Relaxed structures from a DFT study of Zr on Mo's site at the ⟨100⟩ edge dislocation in Mo (Im-3m)

They can include metastable forms and reference structures, such as a clean host or a free molecule. Learned potentials proposed many of the starting structures, and made any amorphous part.

The defect in the dipole's cell (Mo587Zr), relaxed in PBEsol with the first 380 atoms held:
588
Lattice="33.1361 0 0 0.0801 30.9729 2.2131 0 0 8.8525" pbc="T T T"
Mo 2.434 0.115 2.214
Mo 15.677 0.063 2.215
Mo 5.752 0.269 2.214
Mo 12.323 0.321 2.215
Mo 9.05 0.395 2.215
Mo 20.755 1.873 2.214
Mo 27.247 1.895 2.215
Mo 30.522 2.029 2.214
Mo 17.471 2.063 2.214
Mo 0.67 2.172 2.214
Mo 3.99 2.324 2.214
Mo 14.122 2.3 2.215
Mo 7.349 2.524 2.214
Mo 10.694 2.629 2.215
Mo 22.416 4.029 2.215
Mo 25.617 4.036 2.215
Mo 19.206 4.133 2.215
Mo 28.83 4.128 2.214
Mo 15.973 4.303 2.215
Mo 32.056 4.253 2.214
Mo 2.166 4.386 2.214
Mo 5.458 4.538 2.214
Mo 12.685 4.525 2.216
Mo 8.857 4.796 2.215
Mo 24.039 6.228 2.215
Mo 20.884 6.273 2.215
Mo 27.196 6.273 2.215
Mo 17.724 6.394 2.215
Mo 30.359 6.372 2.214
Mo 0.39 6.494 2.215
Mo 3.573 6.622 2.215
Mo 11.289 6.626 2.218
Mo 14.548 6.554 2.215
Mo 6.757 6.777 2.215
Mo 19.416 8.543 2.215
Mo 22.511 8.459 2.215
Mo 25.614 8.457 2.215
Mo 28.721 8.528 2.214
Mo 31.82 8.642 2.214
Mo 16.344 8.687 2.215
Mo 1.76 8.773 2.214
Mo 13.34 8.846 2.216
Mo 4.787 8.926 2.214
Mo 7.712 9.121 2.216
Mo 10.466 9.086 2.216
Mo 21.018 10.728 2.215
Mo 24.078 10.677 2.214
Mo 27.144 10.715 2.214
Mo 30.202 10.817 2.214
Mo 17.98 10.856 2.215
Mo 0.104 10.951 2.214
Mo 14.979 11.032 2.215
Mo 3.113 11.105 2.214
Mo 12.019 11.245 2.215
Mo 6.087 11.284 2.215
Mo 9.059 11.44 2.216
Mo 31.664 13.139 2.214
Mo 16.539 13.212 2.215
Mo 1.531 13.295 2.214
Mo 13.554 13.409 2.215
Mo 4.524 13.46 2.214
Mo 7.526 13.598 2.215
Mo 10.556 13.59 2.215
Mo 33.128 15.487 2.214
Mo 2.993 15.645 2.214
Mo 15.066 15.583 2.214
Mo 6.005 15.781 2.215
Mo 9.036 15.83 2.215
Mo 12.066 15.757 2.214
Mo 1.456 17.835 2.215
Mo 13.58 17.935 2.214
Mo 4.477 17.969 2.215
Mo 10.555 18.044 2.214
Mo 7.514 18.054 2.215
Mo 2.918 20.157 2.215
Mo 12.102 20.246 2.214
Mo 5.977 20.26 2.215
Mo 9.043 20.297 2.214
Mo 4.4 22.446 2.214
Mo 7.506 22.517 2.214
Mo 10.61 22.515 2.213
Mo 2.761 24.602 2.214
Mo 5.925 24.702 2.214
Mo 9.081 24.747 2.214
Mo 12.236 24.702 2.214
Mo 1.064 26.721 2.214
Mo 4.29 26.847 2.214
Mo 13.915 26.841 2.214
Mo 7.504 26.938 2.214
Mo 10.705 26.945 2.214
Mo 32.45 28.802 2.214
Mo 2.599 28.945 2.214
Mo 5.874 29.08 2.214
Mo 12.366 29.101 2.214
Mo 9.124 29.161 2.214
Mo 17.444 30.911 2.214
Mo 30.687 30.859 2.214
Mo 0.778 0.038 4.427
Mo 4.091 0.192 4.427
Mo 13.983 0.196 4.428
Mo 7.407 0.346 4.428
Mo 10.68 0.395 4.428
Mo 22.375 1.824 4.427
Mo 25.617 1.842 4.427
Mo 19.115 1.961 4.427
Mo 28.881 1.958 4.428
Mo 32.161 2.1 4.427
Mo 2.322 2.247 4.427
Mo 15.801 2.174 4.428
Mo 5.661 2.414 4.427
Mo 12.339 2.514 4.428
Mo 9 2.595 4.428
Mo 24.013 4.018 4.428
Mo 20.811 4.069 4.428
Mo 27.222 4.077 4.428
Mo 17.583 4.215 4.428
Mo 30.44 4.188 4.428
Mo 0.538 4.319 4.428
Mo 14.342 4.405 4.428
Mo 3.791 4.456 4.427
Mo 7.144 4.661 4.428
Mo 10.455 4.899 4.429
Mo 22.459 6.238 4.428
Mo 25.615 6.241 4.428
Mo 19.301 6.326 4.428
Mo 28.774 6.317 4.427
Mo 31.938 6.432 4.428
Mo 16.128 6.475 4.428
Mo 1.97 6.557 4.427
Mo 12.932 6.615 4.43
Mo 5.148 6.69 4.428
Mo 8.415 6.878 4.427
Mo 24.06 8.447 4.428
Mo 20.96 8.493 4.428
Mo 27.167 8.486 4.428
Mo 17.872 8.609 4.428
Mo 30.271 8.582 4.427
Mo 0.225 8.705 4.427
Mo 3.281 8.844 4.428
Mo 14.824 8.769 4.429
Mo 11.86 8.926 4.429
Mo 6.259 9.002 4.428
Mo 9.098 9.301 4.43
Mo 22.546 10.692 4.428
Mo 25.611 10.685 4.427
Mo 19.496 10.786 4.428
Mo 28.675 10.76 4.427
Mo 16.474 10.94 4.428
Mo 31.725 10.88 4.427
Mo 1.613 11.026 4.427
Mo 13.495 11.123 4.428
Mo 4.602 11.191 4.428
Mo 7.555 11.398 4.428
Mo 10.557 11.389 4.429
Mo 30.156 13.068 4.427
Mo 0.031 13.216 4.427
Mo 15.046 13.31 4.428
Mo 3.028 13.378 4.427
Mo 6.022 13.54 4.428
Mo 12.062 13.508 4.428
Mo 9.043 13.622 4.428
Mo 1.492 15.567 4.427
Mo 4.498 15.715 4.428
Mo 13.567 15.676 4.427
Mo 7.518 15.821 4.428
Mo 10.553 15.811 4.428
Mo 2.965 17.906 4.428
Mo 5.994 18.022 4.428
Mo 12.071 18.002 4.427
Mo 9.035 18.062 4.428
Mo 4.446 20.214 4.428
Mo 7.51 20.289 4.427
Mo 10.575 20.283 4.427
Mo 2.85 22.392 4.428
Mo 5.954 22.488 4.427
Mo 9.06 22.527 4.427
Mo 12.161 22.481 4.427
Mo 4.346 24.657 4.427
Mo 7.506 24.734 4.427
Mo 10.661 24.736 4.427
Mo 2.68 26.786 4.427
Mo 5.898 26.898 4.427
Mo 12.31 26.905 4.427
Mo 9.107 26.956 4.427
Mo 0.96 28.874 4.427
Mo 4.24 29.016 4.427
Mo 14.005 29.014 4.428
Mo 7.503 29.132 4.427
Mo 10.745 29.151 4.428
Mo 32.342 30.936 4.427
Mo 2.434 0.115 6.641
Mo 15.677 0.063 6.641
Mo 5.753 0.269 6.64
Mo 12.323 0.321 6.641
Mo 9.05 0.395 6.641
Mo 20.755 1.873 6.64
Mo 27.247 1.895 6.641
Mo 30.522 2.029 6.641
Mo 17.471 2.063 6.641
Mo 0.67 2.172 6.641
Mo 3.99 2.324 6.64
Mo 14.122 2.3 6.641
Mo 7.349 2.524 6.641
Mo 10.694 2.629 6.641
Mo 22.416 4.029 6.641
Mo 25.617 4.036 6.641
Mo 19.206 4.133 6.641
Mo 28.83 4.128 6.641
Mo 15.973 4.303 6.641
Mo 32.056 4.253 6.641
Mo 2.166 4.386 6.641
Mo 5.458 4.538 6.64
Mo 12.685 4.525 6.642
Mo 8.857 4.797 6.641
Mo 24.039 6.228 6.641
Mo 20.884 6.273 6.641
Mo 27.196 6.273 6.641
Mo 17.724 6.394 6.641
Mo 30.359 6.372 6.64
Mo 0.39 6.494 6.641
Mo 3.573 6.622 6.641
Mo 11.289 6.626 6.643
Mo 14.548 6.554 6.642
Mo 6.757 6.777 6.641
Mo 19.416 8.543 6.641
Mo 22.511 8.459 6.641
Mo 25.614 8.457 6.641
Mo 28.721 8.528 6.641
Mo 31.82 8.642 6.64
Mo 16.344 8.687 6.642
Mo 1.76 8.773 6.64
Mo 13.34 8.846 6.643
Mo 4.787 8.926 6.641
Mo 7.712 9.121 6.642
Mo 10.466 9.086 6.643
Mo 21.018 10.728 6.641
Mo 24.078 10.677 6.641
Mo 27.144 10.715 6.64
Mo 30.202 10.817 6.64
Mo 17.98 10.856 6.641
Mo 0.104 10.951 6.64
Mo 14.979 11.032 6.641
Mo 3.113 11.105 6.64
Mo 12.019 11.245 6.641
Mo 6.087 11.284 6.641
Mo 9.059 11.44 6.642
Mo 31.664 13.139 6.64
Mo 16.539 13.212 6.641
Mo 1.531 13.295 6.64
Mo 13.554 13.409 6.641
Mo 4.524 13.46 6.64
Mo 7.526 13.598 6.641
Mo 10.556 13.59 6.641
Mo 33.128 15.487 6.64
Mo 2.993 15.645 6.641
Mo 15.066 15.583 6.64
Mo 6.005 15.781 6.641
Mo 9.036 15.83 6.641
Mo 12.066 15.757 6.641
Mo 1.456 17.835 6.641
Mo 13.58 17.935 6.64
Mo 4.477 17.969 6.641
Mo 10.555 18.044 6.64
Mo 7.514 18.054 6.641
Mo 2.918 20.157 6.641
Mo 12.102 20.246 6.64
Mo 5.977 20.26 6.641
Mo 9.043 20.297 6.64
Mo 4.4 22.446 6.641
Mo 7.506 22.517 6.64
Mo 10.61 22.515 6.64
Mo 2.761 24.602 6.641
Mo 5.925 24.702 6.64
Mo 9.081 24.747 6.64
Mo 12.236 24.702 6.64
Mo 1.064 26.721 6.64
Mo 4.29 26.847 6.64
Mo 13.915 26.841 6.64
Mo 7.504 26.938 6.64
Mo 10.705 26.945 6.64
Mo 32.45 28.802 6.641
Mo 2.599 28.945 6.64
Mo 5.874 29.08 6.64
Mo 12.366 29.101 6.641
Mo 9.124 29.161 6.64
Mo 17.444 30.911 6.64
Mo 30.687 30.859 6.641
Mo 0.778 0.038 8.854
Mo 4.091 0.192 8.854
Mo 13.983 0.196 8.854
Mo 7.407 0.346 8.854
Mo 10.68 0.395 8.855
Mo 22.375 1.824 8.854
Mo 25.617 1.842 8.854
Mo 19.115 1.961 8.854
Mo 28.881 1.958 8.855
Mo 32.161 2.1 8.854
Mo 2.322 2.247 8.854
Mo 15.801 2.174 8.855
Mo 5.661 2.414 8.854
Mo 12.339 2.514 8.855
Mo 9 2.595 8.855
Mo 24.013 4.018 8.855
Mo 20.811 4.069 8.854
Mo 27.222 4.077 8.854
Mo 17.583 4.215 8.854
Mo 30.44 4.188 8.854
Mo 0.538 4.319 8.854
Mo 14.341 4.405 8.855
Mo 3.791 4.456 8.854
Mo 7.144 4.661 8.855
Mo 10.456 4.897 8.856
Mo 22.459 6.238 8.855
Mo 25.615 6.241 8.855
Mo 19.301 6.326 8.855
Mo 28.774 6.317 8.854
Mo 31.938 6.432 8.855
Mo 16.128 6.475 8.855
Mo 1.97 6.557 8.854
Mo 12.932 6.615 8.857
Mo 5.148 6.69 8.855
Mo 8.415 6.878 8.854
Mo 24.06 8.447 8.855
Mo 20.96 8.493 8.855
Mo 27.167 8.486 8.854
Mo 17.872 8.609 8.855
Mo 30.271 8.582 8.854
Mo 0.225 8.705 8.854
Mo 3.281 8.844 8.854
Mo 14.824 8.769 8.856
Mo 11.86 8.926 8.856
Mo 6.259 9.002 8.855
Mo 9.098 9.301 8.856
Mo 22.546 10.692 8.854
Mo 25.611 10.685 8.854
Mo 19.496 10.786 8.855
Mo 28.675 10.76 8.854
Mo 16.474 10.94 8.855
Mo 31.725 10.88 8.854
Mo 1.613 11.026 8.854
Mo 13.495 11.123 8.855
Mo 4.602 11.192 8.854
Mo 7.555 11.398 8.854
Mo 10.557 11.389 8.855
Mo 30.156 13.068 8.854
Mo 0.031 13.216 8.854
Mo 15.046 13.31 8.855
Mo 3.028 13.378 8.854
Mo 6.022 13.54 8.855
Mo 12.062 13.508 8.855
Mo 9.043 13.622 8.855
Mo 1.492 15.567 8.854
Mo 4.498 15.715 8.855
Mo 13.567 15.676 8.854
Mo 7.518 15.821 8.855
Mo 10.553 15.811 8.854
Mo 2.965 17.906 8.854
Mo 5.994 18.022 8.855
Mo 12.071 18.002 8.854
Mo 9.035 18.062 8.854
Mo 4.446 20.214 8.854
Mo 7.51 20.289 8.854
Mo 10.575 20.283 8.854
Mo 2.85 22.392 8.854
Mo 5.954 22.488 8.854
Mo 9.06 22.527 8.854
Mo 12.161 22.481 8.854
Mo 4.346 24.657 8.854
Mo 7.506 24.734 8.854
Mo 10.661 24.736 8.853
Mo 2.68 26.786 8.854
Mo 5.898 26.898 8.854
Mo 12.31 26.905 8.854
Mo 9.107 26.956 8.854
Mo 0.96 28.874 8.854
Mo 4.24 29.016 8.854
Mo 14.005 29.014 8.854
Mo 7.503 29.132 8.854
Mo 10.745 29.151 8.854
Mo 32.342 30.936 8.854
Mo 24.002 1.811 2.214
Mo 22.571 12.927 2.214
Mo 25.611 12.925 2.213
Mo 19.543 13.028 2.215
Mo 28.645 13.008 2.215
Mo 24.092 15.146 2.213
Mo 21.061 15.205 2.212
Mo 27.116 15.21 2.21
Mo 30.126 15.335 2.215
Mo 18.055 15.373 2.215
Mo 22.572 17.371 2.214
Mo 25.592 17.395 2.216
Mo 19.559 17.527 2.213
Mo 28.591 17.527 2.212
Mo 16.574 17.748 2.214
Mo 31.587 17.68 2.215
Mo 21.073 19.649 2.218
Mo 24.067 19.567 2.2
Mo 27.027 19.716 2.215
Mo 18.12 19.913 2.214
Mo 30.001 19.875 2.212
Mo 33.013 20.022 2.216
Mo 15.13 20.113 2.215
Mo 19.736 22.082 2.212
Mo 28.336 22.067 2.207
Mo 31.36 22.2 2.214
Mo 1.303 22.329 2.215
Mo 16.754 22.279 2.214
Mo 13.699 22.432 2.214
Mo 21.809 24.167 2.202
Mo 26.345 24.271 2.208
Mo 18.57 24.402 2.212
Mo 29.565 24.351 2.213
Mo 32.736 24.476 2.215
Mo 15.397 24.581 2.214
Mo 23.864 26.074 2.196
Mo 20.516 26.399 2.22
Mo 27.744 26.451 2.227
Mo 30.974 26.587 2.216
Mo 17.173 26.661 2.215
Mo 22.375 28.412 2.215
Mo 25.72 28.4 2.212
Mo 19.02 28.664 2.214
Mo 29.161 28.663 2.222
Mo 15.66 28.906 2.215
Mo 24.071 30.567 2.212
Mo 20.788 30.682 2.214
Mo 27.355 30.697 2.219
Mo 22.584 21.746 2.273
Mo 25.412 21.906 2.267
Mo 24.091 12.912 4.427
Mo 21.055 12.968 4.428
Mo 27.129 12.961 4.427
Mo 18.037 13.11 4.428
Mo 22.575 15.157 4.427
Mo 25.607 15.16 4.427
Mo 19.554 15.275 4.428
Mo 28.623 15.267 4.427
Mo 31.627 15.409 4.427
Mo 16.559 15.478 4.427
Mo 21.057 17.431 4.427
Mo 24.083 17.36 4.427
Mo 27.096 17.453 4.427
Mo 18.066 17.636 4.427
Mo 30.089 17.603 4.428
Mo 15.079 17.85 4.427
Mo 33.088 17.759 4.428
Mo 22.569 19.54 4.427
Mo 25.55 19.606 4.427
Mo 19.606 19.797 4.427
Mo 28.509 19.795 4.427
Mo 16.632 20.021 4.427
Mo 31.502 19.95 4.428
Mo 1.394 20.092 4.428
Mo 13.619 20.188 4.427
Mo 24 21.762 4.427
Mo 21.211 21.947 4.426
Mo 26.851 21.998 4.427
Mo 29.828 22.133 4.427
Mo 18.272 22.178 4.426
Mo 32.892 22.266 4.428
Mo 15.237 22.364 4.427
Mo 24.685 24.249 4.425
Mo 20.178 24.285 4.425
Mo 27.969 24.296 4.427
Mo 31.154 24.414 4.428
Mo 1.185 24.539 4.427
Mo 16.998 24.497 4.427
Mo 13.82 24.65 4.427
Mo 22.274 26.216 4.426
Mo 26.035 26.36 4.427
Mo 18.841 26.547 4.426
Mo 29.362 26.522 4.427
Mo 32.596 26.653 4.427
Mo 15.545 26.759 4.427
Mo 24.078 28.335 4.427
Mo 20.726 28.52 4.426
Mo 27.473 28.563 4.428
Mo 30.813 28.732 4.428
Mo 17.337 28.79 4.427
Mo 22.441 30.599 4.427
Mo 25.706 30.604 4.427
Mo 19.122 30.789 4.427
Mo 29.022 30.784 4.428
Mo 24.002 1.812 6.641
Mo 22.571 12.927 6.641
Mo 25.611 12.925 6.641
Mo 19.542 13.028 6.641
Mo 28.645 13.008 6.639
Mo 24.092 15.146 6.64
Mo 21.061 15.205 6.643
Mo 27.117 15.209 6.643
Mo 30.126 15.335 6.64
Mo 18.055 15.372 6.64
Mo 22.572 17.371 6.64
Mo 25.592 17.395 6.638
Mo 19.559 17.527 6.641
Mo 28.591 17.527 6.643
Mo 16.574 17.748 6.64
Mo 31.586 17.68 6.641
Mo 21.073 19.649 6.635
Mo 27.027 19.716 6.639
Mo 18.12 19.913 6.639
Mo 30.001 19.875 6.643
Mo 33.014 20.022 6.64
Mo 15.13 20.113 6.639
Mo 22.585 21.745 6.58
Mo 25.412 21.908 6.587
Mo 19.736 22.083 6.639
Mo 28.336 22.066 6.646
Mo 31.36 22.2 6.642
Mo 1.303 22.329 6.64
Mo 16.754 22.279 6.638
Mo 13.699 22.432 6.639
Mo 21.811 24.168 6.649
Mo 26.347 24.272 6.644
Mo 18.57 24.402 6.64
Mo 29.565 24.351 6.641
Mo 32.736 24.476 6.639
Mo 15.397 24.581 6.639
Mo 20.516 26.399 6.632
Mo 27.746 26.452 6.628
Mo 30.974 26.587 6.639
Mo 17.172 26.661 6.639
Mo 22.375 28.413 6.639
Mo 25.72 28.4 6.642
Mo 19.02 28.664 6.639
Mo 29.161 28.663 6.634
Mo 15.66 28.906 6.64
Mo 24.072 30.567 6.643
Mo 20.789 30.682 6.639
Mo 27.354 30.697 6.636
Mo 24.067 19.567 6.654
Mo 23.864 26.072 6.658
Mo 24.703 24.6 8.847
Mo 24.091 12.914 8.853
Mo 21.054 12.967 8.854
Mo 27.129 12.959 8.853
Mo 18.037 13.111 8.854
Mo 22.576 15.161 8.854
Mo 25.607 15.166 8.853
Mo 19.554 15.275 8.854
Mo 28.625 15.266 8.853
Mo 31.629 15.409 8.853
Mo 16.558 15.477 8.854
Mo 21.063 17.444 8.853
Mo 24.082 17.363 8.853
Mo 27.088 17.467 8.853
Mo 18.067 17.635 8.853
Mo 30.085 17.603 8.854
Mo 15.08 17.85 8.853
Mo 33.086 17.76 8.854
Mo 22.568 19.576 8.853
Mo 25.544 19.632 8.853
Mo 19.594 19.79 8.853
Mo 28.514 19.796 8.854
Mo 31.504 19.949 8.854
Mo 16.629 20.022 8.853
Mo 1.395 20.092 8.854
Mo 13.618 20.187 8.853
Mo 21.172 21.906 8.852
Zr 23.935 22.039 8.854
Mo 26.837 22.003 8.853
Mo 29.828 22.13 8.854
Mo 18.26 22.178 8.852
Mo 32.893 22.265 8.854
Mo 15.234 22.363 8.853
Mo 20.174 24.281 8.852
Mo 27.997 24.297 8.853
Mo 31.158 24.413 8.854
Mo 1.186 24.538 8.853
Mo 16.996 24.494 8.853
Mo 13.82 24.651 8.853
Mo 22.169 26.241 8.852
Mo 26.177 26.446 8.854
Mo 18.832 26.547 8.853
Mo 29.381 26.529 8.853
Mo 32.599 26.652 8.854
Mo 15.543 26.759 8.853
Mo 24.066 28.326 8.853
Mo 20.704 28.527 8.853
Mo 27.553 28.612 8.854
Mo 30.824 28.734 8.854
Mo 17.335 28.792 8.854
Mo 22.44 30.596 8.854
Mo 25.705 30.603 8.854
Mo 19.12 30.792 8.853
Mo 29.034 30.792 8.854
